Relaxed crystal structures

Cs2LiCu3F12 (R-3m), relaxed in r2SCAN+U:
{"group": "R-3m", "cell": {"a": 7.137, "c": 17.611}, "sites": [["Cs", "6c", 0, 0, 0.3714], ["Li", "3a", 0, 0, 0], ["Cu", "9d", 0.5, 0, 0.5], ["F", "18h", 0.1292, 0.8708, 0.186], ["F", "18h", 0.8642, 0.1358, 0.064]]}

Cs4Li2Cu5GaF24 (P2/m), relaxed in r2SCAN+U:
{"group": "P2/m", "cell": {"a": 7.168, "b": 7.162, "c": 10.134, "beta": 90.29}, "sites": [["Cs", "2m", 0.7586, 0, 0.3715], ["Cs", "2n", 0.258, 0.5, 0.8732], ["Li", "1d", 0.5, 0, 0], ["Li", "1f", 0, 0.5, 0.5], ["Ga", "1h", 0.5, 0.5, 0.5], ["Cu", "1a", 0, 0, 0], ["Cu", "4o", 0.2494, 0.2495, 0.249], ["F", "2m", 0.2549, 0, 0.3117], ["F", "2n", 0.757, 0.5, 0.8133], ["F", "4o", 0.0617, 0.1948, 0.1209], ["F", "4o", 0.5635, 0.6961, 0.6229], ["F", "2m", 0.2364, 0, 0.9279], ["F", "2n", 0.7337, 0.5, 0.4307], ["F", "4o", 0.4382, 0.2047, 0.1296], ["F", "4o", 0.9397, 0.7043, 0.6318]]}

Cu5Al3F24 (P2/m), relaxed in r2SCAN+U:
{"group": "P2/m", "cell": {"a": 6.896, "b": 7.004, "c": 9.819, "beta": 89.64}, "sites": [["Al", "1d", 0.5, 0, 0], ["Al", "1f", 0, 0.5, 0.5], ["Al", "1h", 0.5, 0.5, 0.5], ["Cu", "1a", 0, 0, 0], ["Cu", "4o", 0.2515, 0.2504, 0.2517], ["F", "2m", 0.2491, 0, 0.3208], ["F", "2n", 0.7464, 0.5, 0.8185], ["F", "4o", 0.0534, 0.1934, 0.1274], ["F", "4o", 0.5527, 0.6847, 0.6234], ["F", "2m", 0.2562, 0, 0.9365], ["F", "2n", 0.7504, 0.5, 0.4453], ["F", "4o", 0.4418, 0.1842, 0.1225], ["F", "4o", 0.9443, 0.6844, 0.6227]]}

Cs4Na2Cu5AlF24 (P-1), relaxed in r2SCAN+U:
{"group": "P-1", "cell": {"a": 7.197, "b": 7.304, "c": 10.349, "alpha": 87.38, "beta": 89.34, "gamma": 88.69}, "sites": [["Cs", "2i", 0.0105, 0.2383, 0.6234], ["Cs", "2i", 0.4869, 0.2651, 0.8721], ["Na", "1a", 0, 0, 0], ["Na", "1h", 0.5, 0.5, 0.5], ["Cu", "1c", 0, 0.5, 0], ["Cu", "2i", 0.2495, 0.754, 0.748], ["Cu", "2i", 0.2512, 0.2484, 0.2499], ["Al", "1f", 0.5, 0, 0.5], ["F", "2i", 0.0014, 0.226, 0.3077], ["F", "2i", 0.0325, 0.289, 0.9095], ["F", "2i", 0.1893, 0.6133, 0.8993], ["F", "2i", 0.1987, 0.4258, 0.1131], ["F", "2i", 0.2179, 0.9648, 0.8387], ["F", "2i", 0.2272, 0.0563, 0.1405], ["F", "2i", 0.2736, 0.442, 0.3585], ["F", "2i", 0.2797, 0.5426, 0.6575], ["F", "2i", 0.3102, 0.8981, 0.5969], ["F", "2i", 0.3173, 0.0747, 0.3845], ["F", "2i", 0.4716, 0.2044, 0.5811], ["F", "2i", 0.4979, 0.7313, 0.8066]]}

Cs4Li2Cu4CoAlF24 (P2/m), relaxed in r2SCAN+U:
{"group": "P2/m", "cell": {"a": 7.119, "b": 7.167, "c": 10.137, "beta": 90.39}, "sites": [["Cs", "2m", 0.7565, 0, 0.3752], ["Cs", "2n", 0.2542, 0.5, 0.8676], ["Li", "1d", 0.5, 0, 0], ["Li", "1f", 0, 0.5, 0.5], ["Al", "1h", 0.5, 0.5, 0.5], ["Co", "1a", 0, 0, 0], ["Cu", "4o", 0.2535, 0.251, 0.2524], ["F", "2m", 0.2604, 0, 0.315], ["F", "2n", 0.7504, 0.5, 0.8112], ["F", "4o", 0.068, 0.2003, 0.1231], ["F", "4o", 0.5601, 0.6871, 0.6184], ["F", "2m", 0.2325, 0, 0.9295], ["F", "2n", 0.7277, 0.5, 0.4365], ["F", "4o", 0.4443, 0.2023, 0.1336], ["F", "4o", 0.9392, 0.7048, 0.6302]]}

CsCu6F18 (P2/m), relaxed in r2SCAN+U:
{"group": "P2/m", "cell": {"a": 7.235, "b": 3.761, "c": 12.647, "beta": 89.23}, "sites": [["Cs", "1f", 0, 0.5, 0.5], ["Cu", "1a", 0, 0, 0], ["Cu", "1g", 0.5, 0, 0.5], ["Cu", "2m", 0.7459, 0, 0.2466], ["Cu", "2m", 0.2459, 0, 0.2456], ["F", "2m", 0.9943, 0, 0.2938], ["F", "2m", 0.4981, 0, 0.2075], ["F", "2m", 0.1872, 0, 0.1001], ["F", "2m", 0.8112, 0, 0.1034], ["F", "2m", 0.2985, 0, 0.3908], ["F", "2m", 0.6933, 0, 0.3929], ["F", "1b", 0, 0.5, 0], ["F", "1h", 0.5, 0.5, 0.5], ["F", "2n", 0.7509, 0.5, 0.2502], ["F", "2n", 0.2396, 0.5, 0.2488]]}

Cs4Li2Cu4NiAlF24 (P2/m), relaxed in r2SCAN+U:
{"group": "P2/m", "cell": {"a": 7.087, "b": 7.148, "c": 10.105, "beta": 90.55}, "sites": [["Cs", "2m", 0.7558, 0, 0.3728], ["Cs", "2n", 0.2507, 0.5, 0.8672], ["Li", "1d", 0.5, 0, 0], ["Li", "1f", 0, 0.5, 0.5], ["Al", "1h", 0.5, 0.5, 0.5], ["Ni", "1a", 0, 0, 0], ["Cu", "4o", 0.2535, 0.2504, 0.2507], ["F", "2m", 0.2608, 0, 0.3152], ["F", "2n", 0.7521, 0.5, 0.8143], ["F", "4o", 0.0674, 0.1956, 0.1205], ["F", "4o", 0.5605, 0.6869, 0.619], ["F", "2m", 0.228, 0, 0.9301], ["F", "2n", 0.7288, 0.5, 0.437], ["F", "4o", 0.4473, 0.2015, 0.1337], ["F", "4o", 0.9411, 0.704, 0.633]]}

Cu5Sc2AlF24 (P2/m), relaxed in r2SCAN+U:
{"group": "P2/m", "cell": {"a": 7.265, "b": 7.076, "c": 10.151, "beta": 92.77}, "sites": [["Sc", "1d", 0.5, 0, 0], ["Sc", "1f", 0, 0.5, 0.5], ["Al", "1h", 0.5, 0.5, 0.5], ["Cu", "1a", 0, 0, 0], ["Cu", "4o", 0.2528, 0.2496, 0.2522], ["F", "2m", 0.2632, 0, 0.3197], ["F", "2n", 0.7566, 0.5, 0.8104], ["F", "4o", 0.07, 0.1891, 0.1222], ["F", "4o", 0.564, 0.6834, 0.6182], ["F", "2m", 0.2349, 0, 0.9327], ["F", "2n", 0.7303, 0.5, 0.4416], ["F", "4o", 0.4361, 0.1972, 0.1337], ["F", "4o", 0.935, 0.6984, 0.6325]]}

Cs4Li2Cu4CoAlF24 (P1), relaxed in r2SCAN+U:
{"group": "P1", "cell": {"a": 7.117, "b": 7.181, "c": 10.119, "alpha": 89.93, "beta": 90.51, "gamma": 90.02}, "sites": [["Cs", "1a", 0.7565, 0, 0.373], ["Cs", "1a", 0.2514, 0.0028, 0.6342], ["Cs", "1a", 0.2524, 0.5007, 0.868], ["Cs", "1a", 0.7479, 0.515, 0.1326], ["Li", "1a", 0.5017, -0.0002, -0.0017], ["Li", "1a", 0.0018, 0.5096, 0.5048], ["Al", "1a", 0.5054, 0.5043, 0.5013], ["Co", "1a", 0.2531, 0.2562, 0.2518], ["Cu", "1a", -0.0015, 0.0056, 0.0019], ["Cu", "1a", 0.2546, 0.7559, 0.2546], ["Cu", "1a", 0.7498, 0.2538, 0.7489], ["Cu", "1a", 0.751, 0.753, 0.7517], ["F", "1a", 0.2664, 1.0018, 0.3222], ["F", "1a", 0.7395, 0.0026, 0.687], ["F", "1a", 0.761, 0.5024, 0.8143], ["F", "1a", 0.242, 0.5124, 0.1842], ["F", "1a", 0.0571, 0.2055, 0.1165], ["F", "1a", 0.0661, 0.823, 0.1289], ["F", "1a", 0.9347, 0.191, 0.8758], ["F", "1a", 0.9377, 0.8043, 0.8841], ["F", "1a", 0.5664, 0.6902, 0.6213], ["F", "1a", 0.5648, 0.3183, 0.6207], ["F", "1a", 0.4432, 0.6889, 0.3819], ["F", "1a", 0.4464, 0.3209, 0.3841], ["F", "1a", 0.2375, 0.0062, 0.9312], ["F", "1a", 0.7601, 0.0022, 0.0724], ["F", "1a", 0.7345, 0.508, 0.4398], ["F", "1a", 0.2768, 0.5048, 0.5648], ["F", "1a", 0.4377, 0.2105, 0.1349], ["F", "1a", 0.4459, 0.8074, 0.1371], ["F", "1a", 0.5579, 0.2076, 0.8668], ["F", "1a", 0.5575, 0.7964, 0.8684], ["F", "1a", 0.9465, 0.7103, 0.6364], ["F", "1a", 0.9437, 0.298, 0.6322], ["F", "1a", 0.061, 0.7061, 0.3706], ["F", "1a", 0.0651, 0.3013, 0.3666]]}

Cs4Na2Cu4CoAlF24 (P1), relaxed in r2SCAN+U:
{"group": "P1", "cell": {"a": 7.353, "b": 7.226, "c": 10.137, "alpha": 89.92, "beta": 91.16, "gamma": 90.21}, "sites": [["Cs", "1a", 0.76, 0, 0.376], ["Cs", "1a", 0.266, 0.0047, 0.6193], ["Cs", "1a", 0.2231, 0.5044, 0.8546], ["Cs", "1a", 0.7331, 0.5126, 0.1029], ["Na", "1a", 0.4669, 0.0013, -0.0132], ["Na", "1a", 0.0242, 0.5091, 0.4871], ["Al", "1a", 0.5271, 0.5051, 0.4705], ["Co", "1a", 0.2478, 0.2552, 0.2377], ["Cu", "1a", -0.0376, 0.006, 0.004], ["Cu", "1a", 0.2488, 0.7551, 0.2393], ["Cu", "1a", 0.7416, 0.2558, 0.7355], ["Cu", "1a", 0.7434, 0.7547, 0.7369], ["F", "1a", 0.3362, 1.0014, 0.2529], ["F", "1a", 0.7413, 0.0047, 0.679], ["F", "1a", 0.7436, 0.5045, 0.7949], ["F", "1a", 0.1596, 0.5102, 0.2247], ["F", "1a", 0.033, 0.1985, 0.1217], ["F", "1a", 0.0475, 0.8254, 0.1277], ["F", "1a", 0.8747, 0.198, 0.8916], ["F", "1a", 0.8864, 0.802, 0.8937], ["F", "1a", 0.6022, 0.695, 0.5824], ["F", "1a", 0.6063, 0.3151, 0.5795], ["F", "1a", 0.4512, 0.6853, 0.3516], ["F", "1a", 0.4569, 0.3254, 0.3528], ["F", "1a", 0.1793, 0.0133, 0.9159], ["F", "1a", 0.739, -0.0036, 0.086], ["F", "1a", 0.743, 0.5123, 0.3981], ["F", "1a", 0.3177, 0.5017, 0.5488], ["F", "1a", 0.3874, 0.2818, 0.0939], ["F", "1a", 0.3904, 0.7253, 0.0918], ["F", "1a", 0.526, 0.2179, 0.8236], ["F", "1a", 0.5299, 0.7908, 0.8269], ["F", "1a", 0.9575, 0.72, 0.6472], ["F", "1a", 0.9579, 0.2923, 0.648], ["F", "1a", 0.104, 0.7855, 0.385], ["F", "1a", 0.1054, 0.2272, 0.3801]]}

Cs2LiCu3F12 (R-3m), relaxed in HSE06:
{"group": "R-3m", "cell": {"a": 7.167, "c": 17.855}, "sites": [["Cs", "6c", 0, 0, 0.3712], ["Li", "3a", 0, 0, 0], ["Cu", "9d", 0.5, 0, 0.5], ["F", "18h", 0.1285, 0.8715, 0.1846], ["F", "18h", 0.8628, 0.1372, 0.0655]]}
